Relaxed surfaces of HfZnGa2 (P4/mmm)

Miller indices refer to the conventional cell with roughly a = 4.0 Å, c = 4.0 Å. A slab's termination, or an adsorbate's site, needn't be the most stable one. Unless it was free, the lattice is the bulk crystal's, which may come from another functional.

A (111) slab (14 Ga, 7 Hf and 7 Zn atoms), relaxed in PBEsol:
28
Lattice="5.6301 0 0 2.7622 4.9059 0 0 0 28.8317" pbc="T T F"
Ga 4.275 0.825 7.25
Ga 2.816 3.32 7.25
Zn 1.414 0.827 7.255
Hf 5.633 3.293 7.626
Zn 7.116 4.16 9.74
Ga 5.675 1.636 9.762
Hf 2.86 1.672 9.824
Ga 4.21 4.142 9.762
Hf 0.104 0.061 12.114
Ga 2.92 0.053 12.095
Ga 1.479 2.518 12.095
Zn 4.305 2.516 12.102
Zn 1.54 0.9 14.416
Ga 4.355 0.9 14.416
Ga 2.921 3.353 14.416
Hf 5.736 3.353 14.416
Hf 2.975 1.739 16.718
Ga 5.789 1.747 16.737
Ga 4.363 4.188 16.737
Zn 7.167 4.19 16.729
Hf 0.22 0.128 19.008
Ga 3.034 0.164 19.07
Zn 4.356 2.546 19.092
Ga 1.631 2.564 19.07
Hf 5.839 3.413 21.205
Zn 1.665 0.973 21.576
Ga 4.435 0.975 21.582
Ga 3.025 3.386 21.582

A (100) slab (8 Ga, 4 Hf and 4 Zn atoms), relaxed in PBEsol with the first 8 atoms held:
16
Lattice="3.9435 0 0 0 4.0182 0 0 0 29.0639" pbc="T T F"
Hf 0 0 11.518
Ga 1.972 2.009 11.518
Ga 1.972 0 13.527
Zn 0 2.009 13.527
Hf 0 0 15.536
Ga 1.972 2.009 15.536
Ga 1.972 0 17.546
Zn 0 2.009 17.546
Ga 1.972 2.009 7.325
Hf 0 0 7.581
Ga 1.972 0 9.487
Zn 0 2.009 9.486
Hf 0 0 19.507
Ga 1.972 2.009 19.658
Zn 0 2.009 21.622
Ga 1.972 0 21.709

A (101) slab (24 Ga, 12 Hf and 12 Zn atoms), relaxed in PBEsol:
48
Lattice="5.6301 0 0 0 8.0365 0 0 0 31.8872" pbc="T T F"
Zn 1.505 6.027 7.646
Ga 4.269 6.027 7.686
Ga 2.841 0.038 8.584
Ga 2.841 3.981 8.584
Hf 0.038 4.106 9.039
Hf 0.038 7.949 9.039
Zn 4.114 2.009 9.972
Ga 1.413 2.009 10.119
Ga 1.486 6.027 10.358
Zn 4.143 6.027 10.354
Ga 5.58 0.034 11.733
Hf 2.767 0.054 11.702
Hf 2.767 3.964 11.702
Ga 5.58 3.984 11.733
Zn 1.334 2.009 13.122
Ga 4.14 2.009 13.127
Zn 1.336 6.027 13.117
Ga 4.142 6.027 13.121
Hf 5.524 0.005 14.532
Ga 2.711 4.026 14.536
Hf 5.524 4.013 14.532
Ga 2.711 8.029 14.536
Zn 4.088 2.009 15.95
Ga 1.271 6.027 15.937
Zn 4.093 6.027 15.937
Ga 1.28 2.009 15.95
Ga 5.469 0.008 17.351
Hf 2.656 4.024 17.355
Ga 5.469 4.01 17.351
Hf 2.656 8.031 17.355
Zn 1.214 2.009 18.77
Ga 4.039 2.009 18.766
Zn 1.217 6.027 18.765
Ga 4.04 6.027 18.761
Ga 2.601 4.052 20.154
Hf 5.414 4.073 20.185
Ga 2.601 8.002 20.154
Hf 5.414 7.982 20.185
Ga 1.065 2.009 21.529
Zn 4.038 2.009 21.533
Ga 1.138 6.027 21.768
Zn 4.067 6.027 21.915
Hf 2.512 0.087 22.849
Hf 2.512 3.931 22.849
Ga 5.34 4.056 23.303
Ga 5.34 7.999 23.303
Zn 1.045 2.009 24.241
Ga 3.912 2.009 24.201

A (211) slab (28 Ga, 14 Hf and 14 Zn atoms), relaxed in PBEsol:
56
Lattice="5.6301 0 0 0.2114 13.8322 0 0 0 26.4467" pbc="T T F"
Ga 0.133 2.109 7.493
Hf 2.94 2.297 7.721
Zn 1.679 13.728 8.122
Ga 4.53 13.734 8.111
Zn 1.437 6.892 8.433
Ga 4.515 6.925 8.414
Ga 2.925 4.764 8.803
Ga 3.029 11.426 8.916
Hf 0.102 4.508 9.118
Hf 0.215 11.55 9.255
Ga 1.553 9.198 9.738
Zn 4.393 9.206 9.669
Zn 4.349 2.229 9.998
Ga 1.51 2.272 9.995
Ga 0.058 0 10.744
Ga 0.146 6.842 10.833
Hf 2.969 6.899 10.772
Hf 3.072 13.787 10.782
Zn 1.572 4.562 11.539
Ga 4.415 11.464 11.55
Ga 4.326 4.552 11.55
Zn 1.666 11.465 11.565
Ga 3.008 9.172 12.333
Ga 2.94 2.238 12.43
Hf 0.125 2.275 12.439
Hf 0.192 9.178 12.403
Ga 1.592 6.85 13.223
Zn 4.408 6.85 13.223
Ga 1.698 13.766 13.223
Zn 4.513 13.766 13.223
Hf 2.993 4.523 14.043
Hf 3.06 11.425 14.007
Ga 0.245 11.463 14.017
Ga 0.177 4.528 14.114
Zn 1.519 2.236 14.882
Ga 4.4 2.237 14.897
Zn 1.613 9.138 14.908
Ga 4.49 9.148 14.896
Ga 3.039 6.859 15.614
Hf 0.216 6.801 15.675
Hf 0.324 13.746 15.665
Ga 3.127 13.701 15.702
Zn 4.466 11.472 16.448
Ga 1.675 11.428 16.451
Ga 1.632 4.503 16.709
Zn 4.422 4.495 16.778
Hf 2.969 2.151 17.192
Hf 3.083 9.193 17.329
Ga 0.156 2.275 17.53
Ga 0.26 8.937 17.644
Zn 1.748 6.808 18.014
Ga 4.3 6.776 18.033
Zn 1.718 13.805 18.325
Ga 4.497 13.799 18.336
Hf 0.245 11.404 18.726
Ga 3.052 11.592 18.954
